Relaxed crystal structures

Li2Sr3Zn2P4 (P-3m1), relaxed in r2SCANh:
{"group": "P-3m1", "cell": {"a": 4.228, "c": 15.173}, "sites": [["Li", "2d", "1/3", "2/3", 0.1352], ["Sr", "1a", 0, 0, 0], ["Sr", "2c", 0, 0, 0.2709], ["Zn", "2d", "1/3", "2/3", 0.5599], ["P", "2d", "1/3", "2/3", 0.3964], ["P", "2d", "1/3", "2/3", 0.8648]]}

Li2MgZnP2 (P-4m2), relaxed in r2SCANh:
{"group": "P-4m2", "cell": {"a": 4.135, "c": 5.852}, "sites": [["Zn", "1a", 0, 0, 0], ["Mg", "1c", 0.5, 0.5, 0.5], ["Li", "1b", 0.5, 0.5, 0], ["Li", "1d", 0, 0, 0.5], ["P", "2g", 0, 0.5, 0.2407]]}

LiZnAl3P4 (P-43m), relaxed in r2SCANh:
{"group": "P-43m", "cell": {"a": 5.532}, "sites": [["Zn", "1a", 0, 0, 0], ["Li", "1b", 0.5, 0.5, 0.5], ["Al", "3c", 0, 0.5, 0.5], ["P", "4e", 0.2494, 0.2494, 0.2494]]}

LiZnAl3P4 (P-42m), relaxed in r2SCANh:
{"group": "P-42m", "cell": {"a": 5.559, "c": 5.46}, "sites": [["Zn", "1a", 0, 0, 0], ["Li", "1c", 0, 0, 0.5], ["Al", "1d", 0.5, 0.5, 0], ["Al", "2f", 0.5, 0, 0.5], ["P", "4n", 0.2518, 0.2518, 0.2493]]}

Li2MgZnP2 (I-42d), relaxed in r2SCANh:
{"group": "I-42d", "cell": {"a": 5.855, "c": 11.682}, "sites": [["Zn", "4a", 0, 0, 0], ["Mg", "4b", 0, 0, 0.5], ["Li", "8c", 0, 0, 0.247], ["P", "8d", 0.2393, 0.25, 0.125]]}

MgZnP4 (Pc), relaxed in r2SCANh:
{"group": "Pc", "cell": {"a": 5.123, "b": 5.238, "c": 9.52, "beta": 91.36}, "sites": [["Mg", "2a", 0.2606, 0.8567, 0.1529], ["Zn", "2a", 0.7536, 0.6584, 0.8539], ["P", "2a", 0.6069, 0.203, 0.1268], ["P", "2a", 0.0855, 0.3286, 0.8752], ["P", "2a", 0.9001, 0.0263, 0.9922], ["P", "2a", 0.416, 0.495, 0.0007]]}

LiZnGa3P4 (P-43m), relaxed in r2SCANh:
{"group": "P-43m", "cell": {"a": 5.516}, "sites": [["Zn", "1a", 0, 0, 0], ["Li", "1b", 0.5, 0.5, 0.5], ["Ga", "3c", 0, 0.5, 0.5], ["P", "4e", 0.2474, 0.2474, 0.2474]]}

LiZnAl3P4 (Fmm2), relaxed in r2SCANh:
{"group": "Fmm2", "cell": {"a": 7.863, "b": 7.837, "c": 10.982}, "sites": [["Zn", "4a", 0, 0, 0], ["Li", "4a", 0, 0, 0.2475], ["Al", "4a", 0, 0, 0.5063], ["Al", "8b", 0.25, 0.25, 0.2541], ["P", "8d", 0.2527, 0, 0.1282], ["P", "8c", 0, 0.2528, 0.8788]]}

LiZnAl3P4 (P-4m2), relaxed in r2SCANh:
{"group": "P-4m2", "cell": {"a": 3.895, "c": 11.116}, "sites": [["Zn", "1a", 0, 0, 0], ["Li", "1b", 0.5, 0.5, 0], ["Al", "2f", 0.5, 0.5, 0.2562], ["Al", "1d", 0, 0, 0.5], ["P", "2g", 0, 0.5, 0.1309], ["P", "2g", 0, 0.5, 0.6222]]}

Ca2Mg3ZnP4 (Pm), relaxed in r2SCANh:
{"group": "Pm", "cell": {"a": 7.232, "b": 4.174, "c": 6.915, "beta": 89.94}, "sites": [["Ca", "1a", 0, 0, 0], ["Ca", "1b", 0.4952, 0.5, -0.0043], ["Zn", "1a", 0.3317, 0, 0.632], ["Mg", "1b", 0.8298, 0.5, 0.6317], ["Mg", "1a", 0.661, 0, 0.3645], ["Mg", "1b", 0.1673, 0.5, 0.369], ["P", "1a", 0.3298, 0, 0.2561], ["P", "1b", 0.8317, 0.5, 0.2517], ["P", "1a", 0.6565, 0, 0.7426], ["P", "1b", 0.1702, 0.5, 0.7415]]}

ZnAl2GeP4 (P-42m), relaxed in r2SCANh:
{"group": "P-42m", "cell": {"a": 5.458, "c": 5.414}, "sites": [["Zn", "1a", 0, 0, 0], ["Ge", "1d", 0.5, 0.5, 0], ["Al", "2f", 0.5, 0, 0.5], ["P", "4n", 0.25, 0.25, 0.2478]]}

Li2Mg3Zn2P4 (P-42m), relaxed in r2SCANh:
{"group": "P-42m", "cell": {"a": 5.869, "c": 5.902}, "sites": [["Zn", "1a", 0, 0, 0], ["Zn", "1b", 0.5, 0.5, 0.5], ["Mg", "1d", 0.5, 0.5, 0], ["Mg", "2f", 0.5, 0, 0.5], ["Li", "2e", 0.5, 0, 0], ["P", "4n", 0.2514, 0.2514, 0.2476]]}

MgZnGe2P4 (I-4), relaxed in r2SCANh:
{"group": "I-4", "cell": {"a": 5.581, "c": 10.731}, "sites": [["Zn", "2a", 0, 0, 0], ["Mg", "2c", 0, 0.5, 0.25], ["Ge", "2b", 0, 0, 0.5], ["Ge", "2d", 0, 0.5, 0.75], ["P", "8g", 0.2681, 0.2412, 0.1212]]}
